Relaxed point defects in AgCuHgSiSe4 (I-4)

Each is one defect in a periodic cell, named by the atoms that it adds and removes. Nearby atoms may have rearranged, and its site needn't be the most stable one. Unless it was free, the lattice is the bulk crystal's, which may come from another functional.

One interstitial S atom (Ag6Cu6Hg6SSe24Si6, charge -1, atomic moments summing to 0.8 μB), loosely relaxed in r2SCAN:
49
Lattice="2.9323 -8.797 -5.6034 2.9323 8.797 -5.6034 8.797 -2.9323 5.6034" pbc="T T T"
Si 8.802 -0.097 -8.451
Hg 5.875 -2.802 -8.157
Se 4.278 1.364 -7.064
Se 7.441 -1.219 -6.913
Se 3.919 -5.114 -6.373
Ag 3.178 -2.732 -6.01
Cu 6.047 -5.839 -5.693
Ag 8.989 -3.032 -5.695
Cu 5.798 0.102 -5.725
Ag 2.978 2.841 -5.319
Se 7.097 -4.249 -4.269
Se 4.671 -1.485 -4.256
Se 10.483 -1.421 -4.26
Se 7.113 1.478 -4.258
Se 4.768 -7.485 -4.229
Se 12.863 -4.048 -4.249
Se 4.911 4.274 -4.151
Hg 2.864 -5.84 -3.14
Si 5.842 -2.908 -2.883
Si 11.667 -2.776 -2.856
Hg 8.781 0.011 -2.82
Si 5.981 2.842 -2.829
Hg 8.632 -5.829 -2.744
Hg 2.878 -0.12 -2.75
Hg 8.766 5.777 -2.604
Se 4.434 -4.146 -1.578
Se 10.278 -10.029 -1.524
Se 10.309 -4.036 -1.472
Se 4.498 1.679 -1.485
Se 10.408 1.684 -1.516
Se 7.184 -7.687 -1.396
Se 1.282 -1.803 -1.42
Se 7.193 -1.733 -1.437
Se 7.382 3.881 -1.298
Cu 8.883 -8.775 -0.065
Ag 5.785 -5.849 -0.136
Cu 2.926 -2.976 -0.134
Cu 8.682 -2.98 -0.048
Ag 5.732 -0.098 0.013
Cu 8.94 2.725 0.335
Se 10.007 -7.061 1.19
Se 7.483 -4.51 1.332
Se 4.079 -1.538 1.42
Se 9.889 -1.575 1.459
Se 7.326 1.32 1.503
S 10.387 1.553 1.68
Si 8.732 -5.88 2.656
Si 8.928 0.131 2.789
Ag 8.816 -2.835 5.515

One interstitial S atom (Ag6Cu6Hg6SSe24Si6, charge +1, atomic moments summing to 0.8 μB), loosely relaxed in r2SCAN:
49
Lattice="2.9323 -8.797 -5.6034 2.9323 8.797 -5.6034 8.797 -2.9323 5.6034" pbc="T T T"
Si 8.787 -0.019 -8.367
Hg 5.955 -3.001 -8.334
Hg 5.805 2.994 -8.349
Se 4.286 1.236 -6.98
Se 7.422 -1.195 -6.948
Se 4.42 -4.686 -6.846
Cu 5.925 0.124 -5.674
Ag 2.976 -2.883 -5.583
Ag 8.809 -2.946 -5.59
Ag 14.556 -2.956 -5.468
Cu 5.839 -5.852 -5.276
Se 7.227 1.634 -4.361
Se 4.74 4.408 -4.352
Se 4.764 -1.462 -4.256
Se 10.573 -1.562 -4.225
Se 4.554 -7.462 -4.081
Se 12.912 -4.406 -4.104
Se 7.092 -4.197 -4.064
Hg 2.692 -0.38 -3.115
Si 6.066 3.077 -3.041
Hg 8.821 -0.007 -2.855
Hg 8.913 -5.825 -2.752
Si 11.748 -2.925 -2.796
Si 5.86 -2.811 -2.749
Se 4.351 1.906 -2.042
Se 7.307 -7.603 -1.452
Se 10.36 -4.063 -1.351
Se 4.478 -4.043 -1.413
Se 1.252 -1.696 -1.377
Se 7.236 -1.589 -1.365
Se 10.316 1.744 -1.447
Se 7.28 4.149 -1.409
Se 10.399 -9.979 -1.334
Ag 6.014 -5.759 -0.164
Cu 2.914 -2.81 -0.147
Cu 8.81 -8.767 -0.007
Cu 8.805 -2.812 -0.034
Ag 11.725 0.086 -0.011
S 4.887 1.868 0.045
Cu 8.813 2.947 -0.031
Ag 6.064 -0.303 0.552
Se 10 -7.205 1.38
Se 7.644 -4.423 1.361
Se 10.055 -1.348 1.409
Se 4.037 -1.512 1.513
Se 7.793 1.38 1.533
Si 8.757 -5.864 2.763
Hg 5.975 -2.954 2.875
Si 8.925 -0.029 2.925

One interstitial O atom (Ag6Cu6Hg6OSe24Si6, charge -2), loosely relaxed in r2SCAN:
49
Lattice="2.9323 -8.797 -5.6034 2.9323 8.797 -5.6034 8.797 -2.9323 5.6034" pbc="T T T"
Si 8.784 -0.057 -8.431
Hg 5.794 -3.037 -8.207
Se 4.323 1.267 -7.056
Se 7.391 -1.241 -7.004
Se 4.233 -4.775 -6.738
Ag 8.92 -3.001 -5.742
Cu 5.828 0.007 -5.687
Cu 5.99 -5.884 -5.556
Ag 2.968 2.941 -5.598
Se 10.526 -1.503 -4.269
Se 7.048 1.528 -4.266
Se 4.706 -7.466 -4.238
Se 7.109 -4.258 -4.208
Se 12.97 -4.189 -4.17
Se 4.656 -1.488 -4.185
Se 4.736 4.314 -4.181
Hg 2.929 -5.855 -2.968
Si 11.733 -2.854 -2.861
Hg 8.832 0.049 -2.881
Si 5.863 -2.898 -2.843
Si 5.919 2.936 -2.845
Hg 8.739 -5.88 -2.728
Hg 2.86 0.027 -2.728
Hg 8.869 5.918 -2.359
Se 10.435 -9.849 -1.546
Se 4.469 -4.11 -1.483
Se 10.315 -4.037 -1.461
Se 10.39 1.752 -1.529
Se 7.163 -7.642 -1.364
Se 1.333 -1.76 -1.412
Se 7.225 -1.678 -1.449
Se 4.515 1.745 -1.435
Se 7.382 3.951 -1.357
Cu 8.875 -8.837 -0.122
Ag 11.733 -5.693 -0.072
Cu 2.922 -2.934 -0.052
Cu 8.725 -2.889 -0.057
Ag 5.847 -5.797 -0.001
Ag 5.729 -0.111 0.025
Cu 9.016 2.787 0.255
Se 10.006 -7.203 1.276
Se 7.579 -4.434 1.383
Se 10.007 -1.46 1.356
Se 7.367 1.39 1.372
Se 4.1 -1.49 1.476
O 10.275 1.58 1.484
Si 9.337 0.548 2.331
Si 8.794 -5.852 2.677
Ag 8.716 -2.806 5.476

One interstitial O atom (Ag6Cu6Hg6OSe24Si6), loosely relaxed in r2SCAN:
49
Lattice="2.9323 -8.797 -5.6034 2.9323 8.797 -5.6034 8.797 -2.9323 5.6034" pbc="T T T"
Hg 5.792 -3.121 -8.535
Si 8.791 -0.07 -8.441
Hg 5.845 2.968 -8.316
Se 7.486 -1.454 -7.175
Se 4.345 1.129 -6.992
Se 4.208 -4.606 -6.948
Cu 6.042 -0.149 -5.876
Ag 8.818 -3.021 -5.523
Ag 2.925 -2.791 -5.477
Cu 5.646 -5.736 -5.433
Se 7.43 1.288 -4.661
Se 10.694 -1.665 -4.314
Se 12.957 -4.385 -4.232
Se 4.739 -1.415 -4.211
Se 4.704 4.239 -4.239
Se 4.591 -7.454 -4.127
Se 7.022 -4.289 -4.137
O 6.232 1.577 -3.298
Hg 8.986 -0.114 -3.031
Hg 8.813 -5.878 -2.785
Si 11.791 -3.007 -2.82
Si 5.886 -2.82 -2.8
Hg 3.026 0.071 -2.701
Si 5.687 2.955 -2.614
Se 10.334 1.714 -1.471
Se 10.353 -10.002 -1.412
Se 7.217 -7.642 -1.409
Se 10.335 -4.101 -1.414
Se 4.479 -4.022 -1.421
Se 1.401 -1.736 -1.411
Se 7.302 -1.611 -1.443
Se 7.264 4.102 -1.418
Se 4.295 1.883 -1.151
Cu 8.846 -8.75 -0.062
Ag 6.016 -5.663 -0.145
Ag 5.85 0.067 -0.058
Cu 2.921 -2.895 0.023
Cu 8.82 -2.817 -0.046
Ag 11.706 -0.02 -0.047
Cu 8.807 2.883 -0.035
Se 10.005 -7.243 1.395
Se 7.675 -4.414 1.4
Se 4.176 -1.372 1.354
Se 10.031 -1.363 1.447
Se 7.596 1.376 1.399
Si 8.811 -5.861 2.789
Hg 5.86 -2.938 2.783
Si 8.792 0.004 2.805
Ag 8.8 -2.955 5.58

One interstitial O atom (Ag6Cu6Hg6OSe24Si6, charge -1, atomic moments summing to 0.9 μB), loosely relaxed in r2SCAN:
49
Lattice="2.9323 -8.797 -5.6034 2.9323 8.797 -5.6034 8.797 -2.9323 5.6034" pbc="T T T"
Ag 5.803 -0.068 -11.051
Si 8.772 -0.004 -8.4
Hg 5.791 -3.08 -8.041
Se 4.133 -4.77 -7.058
Se 7.372 -1.16 -6.974
Se 4.29 1.264 -6.996
Cu 5.757 -5.803 -5.727
Ag 8.742 -2.932 -5.568
Cu 5.791 0.031 -5.593
Ag 3.014 3.118 -5.635
Se 4.581 -1.614 -4.311
Se 4.681 -7.418 -4.216
Se 7.013 -4.382 -4.232
Se 10.502 -1.519 -4.214
Se 7.019 1.583 -4.226
Se 4.685 4.402 -4.118
Se 12.865 -4.317 -4.028
Si 5.81 -2.958 -2.916
Hg 2.949 -5.873 -2.839
Si 11.664 -2.862 -2.756
Hg 8.745 0.004 -2.845
Si 5.845 2.947 -2.799
Si 11.7 2.925 -2.786
Hg 3.063 -0.149 -2.661
Hg 8.745 -5.752 -2.626
Hg 8.855 5.931 -2.629
Se 7.099 -1.692 -1.547
Se 7.18 -7.582 -1.351
Se 4.443 -4.093 -1.438
Se 4.502 1.748 -1.357
Se 10.269 1.768 -1.396
Se 7.223 4.16 -1.395
Se 10.377 -9.974 -1.256
Se 10.2 -3.896 -1.261
Se 1.321 -1.738 -1.336
Ag 11.6 -5.876 -0.208
Cu 8.771 -8.736 0.001
Ag 5.841 -5.769 0.036
Cu 2.938 -2.889 0.012
Cu 8.799 3.036 0.018
Cu 8.712 -2.527 0.211
Ag 5.894 0.119 0.162
O 7.55 -1.305 1.253
Se 9.98 -7.23 1.429
Se 7.612 -4.472 1.449
Se 4.117 -1.372 1.454
Se 10.364 -1.337 1.527
Se 7.564 1.637 1.528
Si 8.384 -0.398 2.354

One interstitial Co atom (Ag6CoCu6Hg6Se24Si6, charge +3, atomic moments summing to 3.6 μB), loosely relaxed in r2SCAN:
49
Lattice="2.9323 -8.797 -5.6034 2.9323 8.797 -5.6034 8.797 -2.9323 5.6034" pbc="T T T"
Hg 5.817 -3.04 -8.489
Si 8.601 -0.021 -8.401
Se 4.319 -4.688 -6.98
Se 7.25 -1.238 -7.03
Se 4.305 1.23 -7.033
Cu 5.837 -5.936 -5.631
Ag 2.915 -2.973 -5.568
Ag 8.692 -2.829 -5.571
Cu 5.805 0.036 -5.623
Ag 2.979 3.016 -5.639
Ag 8.725 3.049 -5.49
Se 4.568 -7.431 -4.252
Se 7.005 -4.34 -4.252
Se 12.878 -4.376 -4.215
Se 4.685 -1.582 -4.23
Se 10.538 -1.563 -4.246
Se 7.049 1.531 -4.205
Se 4.724 4.352 -4.231
Co 8.771 -8.564 -2.888
Hg 2.918 -5.838 -2.826
Hg 8.814 -5.616 -2.83
Si 5.849 -2.958 -2.807
Si 11.746 -2.93 -2.839
Hg 2.956 -0.122 -2.806
Hg 8.801 -0.04 -2.843
Si 5.824 2.9 -2.824
Si 11.756 2.883 -2.8
Hg 8.83 5.369 -2.773
Se 10.291 -10.014 -1.566
Se 7.111 -7.589 -1.421
Se 4.458 -4.128 -1.416
Se 10.402 -4.107 -1.373
Se 7.263 -1.759 -1.422
Se 1.364 -1.742 -1.377
Se 4.436 1.706 -1.439
Se 10.302 1.727 -1.436
Se 7.102 4.118 -1.306
Cu 8.748 -8.815 -0.111
Ag 5.82 -0.045 -0.107
Cu 8.756 2.951 -0.068
Cu 2.998 -2.872 -0.006
Cu 8.864 -2.863 -0.039
Ag 11.641 5.806 0.006
Se 7.722 -4.499 1.329
Se 9.959 -7.297 1.365
Se 10.128 -1.407 1.374
Se 7.631 1.301 1.423
Se 4.17 -1.354 1.579
Si 8.94 -0.074 2.776

One interstitial Co atom (Ag6CoCu6Hg6Se24Si6, charge +1, atomic moments summing to 2 μB), loosely relaxed in r2SCAN:
49
Lattice="2.9323 -8.797 -5.6034 2.9323 8.797 -5.6034 8.797 -2.9323 5.6034" pbc="T T T"
Hg 5.845 -3.032 -8.43
Si 8.671 -0.121 -8.434
Se 4.343 -4.736 -6.969
Se 7.278 -1.235 -7.017
Se 4.326 1.255 -7.027
Cu 5.776 5.834 -5.664
Cu 5.916 -5.939 -5.639
Ag 8.76 -2.874 -5.631
Ag 14.605 -2.929 -5.55
Cu 5.809 0.035 -5.606
Cu 11.674 0.002 -5.592
Ag 8.718 3.038 -5.53
Se 6.958 -4.23 -4.269
Se 4.675 -7.446 -4.237
Se 12.912 -4.335 -4.177
Se 4.634 -1.55 -4.235
Se 10.512 -1.565 -4.204
Se 7.06 1.52 -4.205
Se 4.658 4.254 -4.206
Hg 2.97 -5.885 -2.823
Hg 8.705 -5.447 -2.794
Si 5.817 -2.88 -2.798
Si 11.756 -2.899 -2.809
Hg 8.775 -0.027 -2.773
Si 5.841 2.869 -2.8
Si 11.714 2.907 -2.82
Hg 8.759 5.642 -2.847
Hg 3.011 -0.067 -2.725
Co 9.099 -7.962 -2.421
Se 10.31 -10.012 -1.527
Se 7.048 -7.675 -1.356
Se 4.443 -4.111 -1.429
Se 1.314 -1.731 -1.397
Se 7.179 -1.687 -1.366
Se 10.299 1.752 -1.418
Se 7.166 4.107 -1.363
Se 10.432 -4.045 -1.332
Se 4.558 1.646 -1.337
Cu 8.786 -2.866 -0.056
Ag 11.716 -5.927 -0.017
Ag 11.684 0.023 -0.031
Cu 8.783 3.006 -0.029
Ag 5.856 -0.045 0.345
Se 7.65 -4.488 1.344
Se 9.977 -7.276 1.394
Se 4.044 -1.505 1.429
Se 10.116 -1.502 1.407
Se 7.759 1.312 1.438
Si 8.959 -0.113 2.769

One interstitial Co atom (Ag6CoCu6Hg6Se24Si6, charge -1, atomic moments summing to 2 μB), relaxed in r2SCAN:
49
Lattice="2.9323 -8.797 -5.6034 2.9323 8.797 -5.6034 8.797 -2.9323 5.6034" pbc="T T T"
Hg 5.897 -2.929 -8.516
Si 8.531 0.039 -8.459
Se 4.467 -4.61 -7.01
Se 7.304 -1.226 -7.024
Se 4.292 1.205 -7.039
Cu 5.93 -5.845 -5.558
Ag 2.969 -2.948 -5.619
Ag 8.712 -2.943 -5.579
Cu 5.8 0.005 -5.624
Ag 8.767 3.017 -5.44
Se 10.547 -1.585 -4.253
Se 4.719 4.287 -4.256
Se 4.518 -7.306 -4.233
Se 12.854 -4.343 -4.237
Se 4.735 -1.626 -4.202
Se 7.032 1.507 -4.208
Se 7.149 -4.399 -4.087
Hg 2.825 -5.743 -2.822
Si 5.928 -2.987 -2.803
Si 11.732 -2.931 -2.824
Hg 3.047 -0.084 -2.762
Hg 8.816 -0.043 -2.815
Si 5.853 2.904 -2.821
Hg 8.657 5.994 -2.768
Co 8.723 -8.875 -2.667
Hg 9.011 -6.057 -2.655
Se 10.563 -9.802 -1.367
Se 7.001 -7.702 -1.381
Se 4.527 -4.13 -1.399
Se 10.4 -4.081 -1.377
Se 1.343 -1.753 -1.414
Se 7.262 -1.754 -1.388
Se 4.509 1.736 -1.386
Se 10.343 1.747 -1.443
Se 7.161 4.115 -1.415
Cu 2.935 -2.964 -0.09
Cu 8.765 2.966 -0.123
Cu 8.763 -8.779 -0.042
Cu 8.828 -2.918 0.011
Ag 5.905 -0.009 0.019
Ag 11.727 0.034 -0.031
Ag 11.698 5.788 0.038
Se 9.916 -7.167 1.336
Se 3.892 -1.166 1.273
Se 7.821 1.237 1.302
Se 7.597 -4.408 1.442
Se 10.138 -1.455 1.419
Si 8.755 -5.827 2.768
Si 9.058 0.013 2.777

One interstitial Co atom (Ag6CoCu6Hg6Se24Si6, atomic moments summing to 1.2 μB), loosely relaxed in r2SCAN:
49
Lattice="2.9323 -8.797 -5.6034 2.9323 8.797 -5.6034 8.797 -2.9323 5.6034" pbc="T T T"
Ag 5.942 -0.065 -11.038
Hg 5.819 -3.035 -8.353
Si 8.744 -0.117 -8.398
Hg 5.856 2.889 -8.357
Se 7.295 -1.214 -7.009
Se 4.278 1.241 -6.962
Se 4.283 -4.74 -6.941
Cu 5.78 5.78 -5.655
Cu 5.913 -5.928 -5.647
Ag 8.78 -2.805 -5.567
Cu 5.806 0.025 -5.572
Se 6.926 -4.175 -4.296
Se 4.724 -7.41 -4.159
Se 4.581 -1.533 -4.205
Se 10.526 -1.515 -4.15
Se 7.067 1.559 -4.224
Se 4.612 4.252 -4.202
Se 12.91 -4.3 -4.133
Hg 8.648 -5.678 -3.03
Si 5.778 -2.875 -2.792
Si 11.701 -2.904 -2.756
Hg 2.877 0.013 -2.813
Hg 8.723 -0.034 -2.767
Si 5.817 2.876 -2.81
Si 11.72 2.903 -2.823
Hg 8.776 5.679 -2.823
Co 9.509 -8.02 -2.509
Se 10.304 -10.153 -1.392
Se 7.244 -7.787 -1.395
Se 4.478 -4.152 -1.39
Se 10.308 -4.063 -1.397
Se 1.337 -1.762 -1.399
Se 7.128 -1.677 -1.357
Se 4.528 1.641 -1.373
Se 10.305 1.751 -1.433
Se 7.113 4.157 -1.385
Cu 8.877 3.179 -0.162
Ag 5.928 -5.906 -0.058
Ag 11.677 -5.848 -0.097
Cu 8.746 -2.866 -0.051
Cu 8.892 -8.848 0.031
Ag 11.604 -0.007 0.033
Ag 5.844 -0.005 0.402
Se 7.839 1.395 1.218
Se 7.627 -4.516 1.349
Se 10.021 -7.258 1.407
Se 4.041 -1.516 1.41
Se 9.94 -1.43 1.446
Si 8.75 -0.007 2.822

One interstitial Co atom (Ag6CoCu6Hg6Se24Si6, charge +2, atomic moments summing to 2.8 μB), loosely relaxed in r2SCAN:
49
Lattice="2.9323 -8.797 -5.6034 2.9323 8.797 -5.6034 8.797 -2.9323 5.6034" pbc="T T T"
Hg 5.837 -3.027 -8.464
Si 8.611 -0.051 -8.408
Hg 5.839 2.929 -8.404
Se 4.317 -4.691 -6.983
Se 7.274 -1.236 -7.014
Se 4.279 1.223 -7.019
Cu 5.831 -5.937 -5.623
Ag 2.921 -2.979 -5.558
Ag 14.557 -2.967 -5.612
Cu 5.804 0.035 -5.628
Ag 2.955 3.014 -5.612
Ag 8.688 -2.861 -5.549
Ag 8.725 3.049 -5.495
Se 4.58 -7.448 -4.246
Se 6.994 -4.358 -4.237
Se 12.883 -4.366 -4.206
Se 4.689 -1.582 -4.238
Se 10.525 -1.565 -4.249
Se 7.052 1.518 -4.215
Se 4.727 4.351 -4.233
Co 8.789 -8.5 -2.896
Hg 8.834 -5.607 -2.827
Si 5.854 -2.947 -2.81
Si 11.739 -2.92 -2.84
Hg 2.972 -0.134 -2.799
Hg 8.81 -0.022 -2.826
Si 5.824 2.886 -2.838
Si 11.747 2.882 -2.807
Hg 8.797 5.366 -2.796
Se 10.269 -10.007 -1.595
Se 7.107 -7.604 -1.422
Se 4.456 -4.125 -1.424
Se 10.414 -4.107 -1.366
Se 7.256 -1.753 -1.424
Se 1.351 -1.739 -1.382
Se 4.431 1.708 -1.445
Se 10.306 1.742 -1.427
Se 7.087 4.096 -1.314
Cu 8.749 -8.822 -0.11
Cu 8.861 -2.868 -0.052
Ag 5.827 -0.017 -0.103
Cu 8.761 2.977 -0.066
Cu 3 -2.863 -0.014
Se 7.724 -4.498 1.325
Se 9.958 -7.301 1.371
Se 10.116 -1.429 1.384
Se 7.656 1.311 1.401
Se 4.196 -1.364 1.567
Si 8.947 -0.067 2.767
